Relaxed surfaces of Fe2Zn5 (C2/m)

Miller indices refer to the conventional cell with roughly a = 11.6 Å, b = 2.7 Å, c = 6.5 Å, beta = 112.0°. A slab's termination, or an adsorbate's site, needn't be the most stable one. Unless it was free, the lattice is the bulk crystal's, which may come from another functional.

A (001) slab (8 Fe and 20 Zn atoms), relaxed in RPBE:
28
Lattice="2.6591 0 0 0 11.951 0 0 0 26.5982" pbc="T T F"
Zn 0 9.599 7.078
Zn 0 5.551 8.107
Zn 1.33 11.741 8.059
Zn 0 2.043 8.747
Zn 1.33 7.885 8.741
Fe 1.33 4.114 9.745
Fe 0 10.14 9.78
Fe 0 6.242 10.647
Fe 1.33 0.252 10.656
Zn 0 2.449 11.392
Zn 1.33 8.434 11.355
Zn 1.33 4.685 12.333
Zn 0 10.648 12.347
Zn 1.33 0.943 13.31
Zn 0 6.941 13.289
Zn 0 3.199 14.266
Zn 1.33 9.187 14.252
Zn 1.33 5.435 15.207
Zn 0 11.401 15.243
Fe 0 7.632 15.942
Fe 1.33 1.642 15.951
Fe 1.33 9.695 16.818
Fe 0 3.769 16.854
Zn 1.33 5.841 17.852
Zn 0 11.949 17.858
Zn 1.33 2.332 18.491
Zn 0 8.094 18.539
Zn 1.33 10.235 19.52

A (001) slab with C added as an adsorbate (1 C, 16 Fe and 40 Zn atoms, net moment 0.5 μB), relaxed in RPBE with the first 42 atoms held:
57
Lattice="5.3182 0 0 0 11.951 0 0 0 26.5982" pbc="T T F"
Zn 0 9.599 5.828
Zn 2.659 9.599 5.828
Zn 1.33 11.741 6.809
Zn 3.989 11.741 6.809
Zn 0 5.551 6.857
Zn 2.659 5.551 6.857
Zn 0 2.043 7.497
Zn 2.659 2.043 7.497
Zn 1.33 7.885 7.491
Zn 3.989 7.885 7.491
Fe 1.33 4.114 8.495
Fe 3.989 4.114 8.495
Fe 0 10.14 8.53
Fe 2.659 10.14 8.53
Fe 1.33 0.252 9.406
Fe 3.989 0.252 9.406
Fe 0 6.242 9.397
Fe 2.659 6.242 9.397
Zn 0 2.449 10.142
Zn 2.659 2.449 10.142
Zn 1.33 8.434 10.105
Zn 3.989 8.434 10.105
Zn 1.33 4.685 11.083
Zn 3.989 4.685 11.083
Zn 0 10.648 11.097
Zn 2.659 10.648 11.097
Zn 0 6.941 12.039
Zn 2.659 6.941 12.039
Zn 1.33 0.943 12.06
Zn 3.989 0.943 12.06
Zn 0 3.199 13.016
Zn 2.659 3.199 13.016
Zn 1.33 9.187 13.002
Zn 3.989 9.187 13.002
Zn 1.33 5.435 13.957
Zn 3.989 5.435 13.957
Zn 0 11.401 13.993
Zn 2.659 11.401 13.993
Fe 1.33 1.642 14.701
Fe 3.989 1.642 14.701
Fe 0 7.632 14.692
Fe 2.659 7.632 14.692
Fe 1.33 9.73 15.566
Fe 3.989 9.715 15.567
Fe 0.057 3.744 15.658
Fe 2.602 3.744 15.658
Zn 1.33 5.961 16.491
Zn 3.989 6.038 16.587
Zn 2.663 11.856 16.635
Zn 5.315 11.856 16.635
C 3.989 4.018 16.819
Zn 1.33 2.131 17.221
Zn 3.989 2.047 17.346
Zn 0.012 8.183 17.289
Zn 2.647 8.183 17.289
Zn 1.33 10.226 18.4
Zn 3.989 10.207 18.419

A (001) slab (16 Fe and 40 Zn atoms), relaxed in RPBE with the first 42 atoms held:
56
Lattice="5.3182 0 0 0 11.951 0 0 0 26.5982" pbc="T T F"
Zn 0 9.599 5.828
Zn 2.659 9.599 5.828
Zn 1.33 11.741 6.809
Zn 3.989 11.741 6.809
Zn 0 5.551 6.857
Zn 2.659 5.551 6.857
Zn 0 2.043 7.497
Zn 2.659 2.043 7.497
Zn 1.33 7.885 7.491
Zn 3.989 7.885 7.491
Fe 1.33 4.114 8.495
Fe 3.989 4.114 8.495
Fe 0 10.14 8.53
Fe 2.659 10.14 8.53
Fe 1.33 0.252 9.406
Fe 3.989 0.252 9.406
Fe 0 6.242 9.397
Fe 2.659 6.242 9.397
Zn 0 2.449 10.142
Zn 2.659 2.449 10.142
Zn 1.33 8.434 10.105
Zn 3.989 8.434 10.105
Zn 1.33 4.685 11.083
Zn 3.989 4.685 11.083
Zn 0 10.648 11.097
Zn 2.659 10.648 11.097
Zn 0 6.941 12.039
Zn 2.659 6.941 12.039
Zn 1.33 0.943 12.06
Zn 3.989 0.943 12.06
Zn 0 3.199 13.016
Zn 2.659 3.199 13.016
Zn 1.33 9.187 13.002
Zn 3.989 9.187 13.002
Zn 1.33 5.435 13.957
Zn 3.989 5.435 13.957
Zn 0 11.401 13.993
Zn 2.659 11.401 13.993
Fe 1.33 1.642 14.701
Fe 3.989 1.642 14.701
Fe 0 7.632 14.692
Fe 2.659 7.632 14.692
Fe 0 3.768 15.607
Fe 2.66 3.768 15.607
Fe 1.33 9.7 15.568
Fe 3.989 9.699 15.568
Zn 1.33 5.831 16.603
Zn 3.989 5.832 16.603
Zn 0 11.942 16.61
Zn 2.659 11.942 16.61
Zn 1.33 2.324 17.241
Zn 3.989 2.323 17.242
Zn 0 8.096 17.282
Zn 2.659 8.096 17.282
Zn 1.33 10.226 18.281
Zn 3.989 10.226 18.282
